Relaxed structures: Fd-3m Ge(110) on I4/mmm Ba3In2O6(001)

3 cells of Ge(110) on 4 of Ba3In2O6(001), with [001] along [1-10]; the film is strained by +4.8% and −1.2% in the plane and −1.2% along its normal. The learned potential PET-MAD placed the film on the substrate, for up to three pairs of terminations. DFT then relaxed up to 6 Å on each side of the interface, with the rest of the substrate held and the rest of the film rigid, and the same atoms of each slab alone.

The interface (Ba36Ge66H6In24O72), relaxed in r2SCAN+rVV10:
204
Lattice="4.1927 4.1927 0 -8.3855 8.3855 0 0 0 67.2" pbc="T T F"
O -2.101 2.101 6.993
O 2.092 2.101 6.993
O -6.293 6.294 6.993
O -2.101 6.294 6.993
Ba 0.002 4.19 7.314
Ba -4.191 8.383 7.314
Ba 0.002 8.383 7.314
Ba -4.191 12.575 7.314
In -2.096 2.098 9.052
In 2.096 2.098 9.052
In -6.289 6.29 9.052
In -2.096 6.29 9.052
O -0.001 2.096 9.45
O -4.194 6.288 9.45
O -0.001 6.288 9.45
O -4.194 10.481 9.45
O -2.097 4.193 9.453
O 2.096 4.193 9.453
O -6.29 8.386 9.453
O -2.097 8.386 9.453
Ba -0.001 4.191 11.261
Ba 4.192 4.192 11.261
Ba -4.194 8.384 11.261
Ba -0.001 8.384 11.261
O 0 2.096 13.075
O -2.096 4.193 13.075
O 2.096 4.193 13.075
O -4.193 6.289 13.075
O 0 6.289 13.075
O -6.289 8.386 13.075
O -2.096 8.386 13.075
O -4.193 10.482 13.075
In -2.096 2.096 13.469
In 2.096 2.096 13.469
In -6.289 6.289 13.469
In -2.096 6.289 13.469
Ba 0 0 15.213
Ba -4.193 4.193 15.213
Ba 0 4.193 15.213
Ba -4.193 8.386 15.213
O -2.096 2.096 15.551
O 2.096 2.096 15.551
O -6.289 6.289 15.551
O -2.096 6.289 15.551
O 0 0 17.759
O -4.193 4.193 17.759
O 0 4.193 17.759
O -4.193 8.386 17.759
Ba -2.096 2.096 18.097
Ba 2.096 2.096 18.097
Ba -6.289 6.289 18.097
Ba -2.096 6.289 18.097
In 0 0 19.841
In -4.193 4.193 19.841
In 0 4.193 19.841
In -4.193 8.385 19.841
O 0 2.096 20.235
O -2.096 4.193 20.235
O 2.096 4.193 20.235
O -4.193 6.289 20.235
O 0 6.289 20.235
O -6.289 8.386 20.235
O -2.096 8.386 20.235
O -4.193 10.482 20.235
Ba -2.096 2.096 22.041
Ba 2.096 2.096 22.041
Ba -6.289 6.289 22.041
Ba -2.096 6.289 22.041
O 0 2.096 23.847
O -2.096 4.193 23.847
O 2.096 4.193 23.847
O -4.193 6.289 23.847
O 0 6.289 23.847
O -6.289 8.386 23.847
O -2.096 8.386 23.847
O -4.193 10.482 23.847
In 0 0 24.241
In -4.193 4.193 24.241
In 0 4.193 24.241
In -4.193 8.386 24.241
Ba -2.096 2.096 25.985
Ba 2.096 2.096 25.985
Ba -6.289 6.289 25.985
Ba -2.096 6.289 25.985
O 0 0 26.323
O -4.193 4.193 26.323
O 0 4.193 26.323
O -4.193 8.385 26.323
O -2.096 2.096 28.531
O 2.096 2.096 28.531
O -6.289 6.289 28.531
O -2.096 6.289 28.531
Ba 0 0 28.869
Ba -4.193 4.193 28.869
Ba 0 4.193 28.869
Ba -4.193 8.386 28.869
In -2.096 2.096 30.613
In 2.096 2.096 30.613
In -6.289 6.289 30.613
In -2.096 6.289 30.613
O 0 2.096 31.007
O -2.096 4.193 31.007
O 2.096 4.193 31.007
O -4.193 6.289 31.007
O 0 6.289 31.007
O -6.289 8.386 31.007
O -2.096 8.386 31.007
O -4.193 10.482 31.007
Ba 0.019 4.212 32.734
Ba 4.191 4.193 32.755
Ba -4.211 8.367 32.759
Ba 0.001 8.384 32.755
O -2.096 8.28 34.502
O -4.297 10.483 34.505
O 0.024 2.151 34.652
O -2.04 4.216 34.65
O 2.126 4.25 34.732
O 0.057 6.319 34.733
O -4.191 6.242 34.801
O -6.335 8.387 34.803
In -2.159 10.419 34.848
In 2.065 2.106 34.991
In -2.029 2.164 35.028
In -2.087 6.258 34.991
Ba 0.152 4.344 36.555
Ba -4.231 8.347 36.709
Ba -0.2 8.407 36.667
Ba -4.172 12.382 36.664
O -2.45 10.122 36.835
O 2.015 2.456 37.248
O -1.737 6.207 37.248
O -1.979 2.211 37.256
Ge -1.31 2.881 38.888
Ge 1.273 2.278 38.998
Ge -1.914 5.465 38.998
Ge -4.301 5.904 39.285
Ge -6.675 8.275 39.283
Ge -4.446 8.133 40.043
Ge 2.227 3.64 40.95
Ge -0.553 6.42 40.95
Ge 1.898 6.09 40.978
Ge -0.783 8.86 41.253
Ge -3.717 11.796 41.253
Ge -3.12 9.459 41.445
Ge 1.214 2.685 43.043
Ge -1.242 2.95 43.029
Ge -1.507 5.406 43.043
Ge -4.407 8.171 43.141
Ge -3.931 5.747 43.163
Ge -6.831 8.648 43.164
Ge 2.282 3.679 45.082
Ge 1.933 6.125 45.082
Ge -0.513 6.474 45.082
Ge -0.863 8.92 45.082
Ge -3.308 9.27 45.082
Ge -3.658 11.715 45.082
Ge 1.234 2.631 47.059
Ge -1.212 2.981 47.059
Ge -1.561 5.426 47.059
Ge -4.007 5.776 47.059
Ge -4.356 8.221 47.059
Ge -6.802 8.571 47.059
Ge 2.282 3.679 49.035
Ge 1.933 6.125 49.035
Ge -0.513 6.474 49.035
Ge -0.863 8.92 49.035
Ge -3.308 9.27 49.035
Ge -3.658 11.715 49.035
Ge 1.234 2.631 51.012
Ge -1.212 2.981 51.012
Ge -1.561 5.426 51.012
Ge -4.007 5.776 51.012
Ge -4.356 8.221 51.012
Ge -6.802 8.571 51.012
Ge 2.282 3.679 52.988
Ge 1.933 6.125 52.988
Ge -0.513 6.474 52.988
Ge -0.863 8.92 52.988
Ge -3.308 9.27 52.988
Ge -3.658 11.715 52.988
Ge 1.238 2.629 54.965
Ge -1.21 2.976 54.964
Ge -1.557 5.424 54.965
Ge -4.005 5.771 54.964
Ge -4.352 8.219 54.965
Ge -6.8 8.567 54.964
Ge 2.291 3.679 56.938
Ge 1.935 6.119 56.939
Ge -0.504 6.474 56.938
Ge -0.86 8.914 56.939
Ge -3.3 9.269 56.938
Ge -3.655 11.709 56.939
Ge 1.218 2.605 58.855
Ge -1.181 3 58.853
Ge -1.577 5.4 58.855
Ge -3.976 5.796 58.853
Ge -4.372 8.196 58.855
Ge -6.771 8.591 58.853
H -1.771 2.412 60.149
H -4.566 5.207 60.149
H -7.361 8.002 60.149
H 1.803 3.191 60.154
H -0.992 5.986 60.154
H -3.788 8.782 60.154

The strained slab of Fd-3m Ge(110) alone (Ge66H6), relaxed in r2SCAN+rVV10:
72
Lattice="4.1927 4.1927 0 -8.3855 8.3855 0 0 0 34.56" pbc="T T F"
Ge -1.319 2.881 6.714
Ge -4.114 5.676 6.714
Ge -6.909 8.472 6.714
Ge 0.949 2.354 7.47
Ge -1.846 5.149 7.469
Ge -4.641 7.944 7.47
Ge 2.325 3.731 8.896
Ge 1.956 6.157 8.873
Ge -0.47 6.526 8.896
Ge -0.839 8.952 8.872
Ge -3.265 9.321 8.896
Ge -3.634 11.747 8.873
Ge 1.224 2.629 10.87
Ge -1.218 2.982 10.87
Ge -1.571 5.424 10.87
Ge -4.013 5.777 10.87
Ge -4.366 8.219 10.87
Ge -6.808 8.572 10.87
Ge 2.282 3.686 12.851
Ge 1.933 6.132 12.851
Ge -0.513 6.481 12.851
Ge -0.863 8.927 12.851
Ge -3.308 9.276 12.851
Ge -3.658 11.722 12.851
Ge 1.234 2.638 14.827
Ge -1.212 2.987 14.827
Ge -1.561 5.433 14.827
Ge -4.007 5.782 14.827
Ge -4.356 8.228 14.827
Ge -6.802 8.577 14.827
Ge 2.282 3.686 16.803
Ge 1.933 6.132 16.803
Ge -0.513 6.481 16.803
Ge -0.863 8.927 16.803
Ge -3.308 9.276 16.803
Ge -3.658 11.722 16.803
Ge 1.234 2.638 18.78
Ge -1.212 2.987 18.78
Ge -1.561 5.433 18.78
Ge -4.007 5.782 18.78
Ge -4.356 8.228 18.78
Ge -6.802 8.577 18.78
Ge 2.282 3.686 20.756
Ge 1.933 6.132 20.756
Ge -0.513 6.481 20.756
Ge -0.863 8.927 20.756
Ge -3.308 9.276 20.756
Ge -3.658 11.722 20.756
Ge 1.238 2.635 22.733
Ge -1.21 2.983 22.732
Ge -1.557 5.431 22.733
Ge -4.005 5.778 22.732
Ge -4.352 8.226 22.733
Ge -6.8 8.573 22.732
Ge 2.291 3.685 24.706
Ge 1.935 6.126 24.707
Ge -0.504 6.481 24.706
Ge -0.86 8.921 24.707
Ge -3.3 9.276 24.706
Ge -3.655 11.716 24.707
Ge 1.218 2.612 26.623
Ge -1.181 3.007 26.621
Ge -1.577 5.407 26.623
Ge -3.976 5.802 26.621
Ge -4.372 8.202 26.623
Ge -6.771 8.598 26.621
H -1.771 2.419 27.917
H 1.803 3.198 27.922
H -4.566 5.214 27.917
H -0.993 5.993 27.922
H -7.361 8.009 27.917
H -3.788 8.788 27.922
